Relaxed crystal structures

CaCo2O4 (P21/m), relaxed in r2SCAN+rVV10:
{"group": "P2_1/m", "cell": {"a": 4.889, "b": 5.636, "c": 5.575, "beta": 105.93}, "sites": [["Ca", "2e", 0.6999, 0.25, 0.5075], ["Co", "2a", 0, 0, 0], ["Co", "2e", 0.4958, 0.25, 0.9918], ["O", "4f", 0.3949, 0.0034, 0.1914], ["O", "2e", 0.886, 0.25, 0.1777], ["O", "2e", 0.1085, 0.25, 0.8133]]}

CaNiCo2O6 (C2/m), relaxed in r2SCAN+rVV10:
{"group": "C2/m", "cell": {"a": 4.834, "b": 8.361, "c": 5.613, "beta": 106.11}, "sites": [["Ca", "2d", 0, 0.5, 0.5], ["Ni", "2a", 0, 0, 0], ["Co", "4g", 0, 0.3324, 0], ["O", "4i", 0.726, 0, 0.1806], ["O", "8j", 0.225, 0.1646, 0.1829]]}

CaCo2O4 (P2/m), relaxed in r2SCAN+rVV10:
{"group": "P2/m", "cell": {"a": 4.808, "b": 2.923, "c": 5.472, "beta": 107.51}, "sites": [["Ca", "1f", 0, 0.5, 0.5], ["Co", "1a", 0, 0, 0], ["Co", "1e", 0.5, 0.5, 0], ["O", "2m", 0.7284, 0, 0.1917], ["O", "2n", 0.227, 0.5, 0.1865]]}

CaCo2SiO6 (C2/m), relaxed in r2SCAN+rVV10:
{"group": "C2/m", "cell": {"a": 4.783, "b": 8.259, "c": 5.585, "beta": 104.06}, "sites": [["Ca", "2d", 0, 0.5, 0.5], ["Si", "2a", 0, 0, 0], ["Co", "4g", 0, 0.3324, 0], ["O", "4i", 0.732, 0, 0.1783], ["O", "8j", 0.2093, 0.1566, 0.1792]]}

CaNiCo2O6 (R-3), relaxed in r2SCAN+rVV10:
{"group": "R-3", "cell": {"a": 4.819, "c": 16.445}, "sites": [["Ni", "3a", 0, 0, 0], ["Ca", "3b", 0, 0, 0.5], ["Co", "6c", 0, 0, 0.3296], ["O", "18f", 0.3264, -0.0088, 0.0599]]}

CaNiCo2O6 (P-31m), relaxed in r2SCAN+rVV10:
{"group": "P-31m", "cell": {"a": 4.808, "c": 5.534}, "sites": [["Ca", "1a", 0, 0, 0], ["Ni", "1b", 0, 0, 0.5], ["Co", "2d", "1/3", "2/3", 0.5], ["O", "6k", 0.3297, 0, 0.3204]]}

CaCo2GeO6 (R-3), relaxed in r2SCAN+rVV10:
{"group": "R-3", "cell": {"a": 4.876, "c": 16.438}, "sites": [["Ge", "3a", 0, 0, 0], ["Ca", "3b", 0, 0, 0.5], ["Co", "6c", 0, 0, 0.3295], ["O", "18f", 0.3274, -0.0096, 0.0603]]}

CaNiCo2O6 (Cmcm), relaxed in r2SCAN+rVV10:
{"group": "Cmcm", "cell": {"a": 8.354, "b": 4.83, "c": 10.819}, "sites": [["Ni", "4a", 0, 0, 0], ["Co", "8e", 0.3324, 0, 0], ["Ca", "4c", 0, 0.6625, 0.25], ["O", "8f", 0, 0.3325, 0.0901], ["O", "16h", 0.1644, 0.8338, 0.0913]]}

CaNiCo2O6 (Pnma), relaxed in r2SCAN+rVV10:
{"group": "Pnma", "cell": {"a": 8.695, "b": 8.363, "c": 10.457}, "sites": [["Ca", "8d", 0.7587, 0.5553, 0.6668], ["Ni", "4c", 0.4164, 0.25, 0.1001], ["Co", "8d", 0.416, 0.5879, 0.0954], ["Ni", "4c", 0.4348, 0.25, 0.6125], ["Co", "8d", 0.4409, 0.5849, 0.6078], ["O", "4c", 0.2012, 0.25, 0.1572], ["O", "8d", 0.2029, 0.5817, 0.1455], ["O", "4c", 0.1177, 0.25, 0.4703], ["O", "8d", 0.1126, 0.587, 0.4828], ["O", "4c", 0.5367, 0.25, 0.8011], ["O", "8d", 0.5293, 0.5788, 0.7884], ["O", "4c", 0.4158, 0.25, 0.4177], ["O", "8d", 0.4252, 0.5869, 0.4309]]}
